Relaxed surfaces of Pt3Bi4Te2 (P31m)

Miller indices refer to the conventional cell with roughly a = 7.2 Å, c = 5.7 Å. A slab's termination, or an adsorbate's site, needn't be the most stable one. Unless it was free, the lattice is the bulk crystal's, which may come from another functional.

A (10-10) slab with CO added as an adsorbate (8 Bi, 1 C, 1 O, 6 Pt and 4 Te atoms), relaxed in RPBE with the first 12 atoms held:
20
Lattice="5.4631 0 0 0 7.0702 0 0 0 24.7637" pbc="T T F"
Te 0.862 0.222 5.426
Bi 4.195 2.387 5.774
Pt 5.46 4.843 5.9
Bi 1.389 3.479 7.817
Pt 5.443 1.063 7.931
Bi 4.005 5.742 8.069
Te 1.373 0.039 10.015
Bi 4.118 2.296 10.041
Pt 0.12 4.677 10.076
Pt 0.12 1.142 12.187
Te 1.373 3.575 12.249
Bi 4.118 5.831 12.223
Pt 0.024 4.608 14.32
Bi 4.182 2.089 14.443
Bi 1.382 7.036 14.41
Bi 4.112 5.789 16.423
Pt 0.095 1.126 16.759
Te 0.862 3.723 16.805
C 0.78 0.569 18.446
O 1.197 0.242 19.476

A (10-10) slab (8 Bi, 6 Pt and 4 Te atoms), relaxed in RPBE with the first 12 atoms held:
18
Lattice="5.4631 0 0 0 7.0702 0 0 0 24.7637" pbc="T T F"
Te 0.862 0.222 5.426
Bi 4.195 2.387 5.774
Pt 5.46 4.843 5.9
Bi 1.389 3.479 7.817
Pt 5.443 1.063 7.931
Bi 4.005 5.742 8.069
Te 1.373 0.039 10.015
Bi 4.118 2.296 10.041
Pt 0.12 4.677 10.076
Pt 0.12 1.142 12.187
Te 1.373 3.575 12.249
Bi 4.118 5.831 12.223
Bi 4 2.21 14.196
Pt 5.446 4.6 14.331
Bi 1.396 7.017 14.45
Pt 5.458 1.307 16.361
Bi 4.196 5.922 16.487
Te 0.868 3.756 16.832
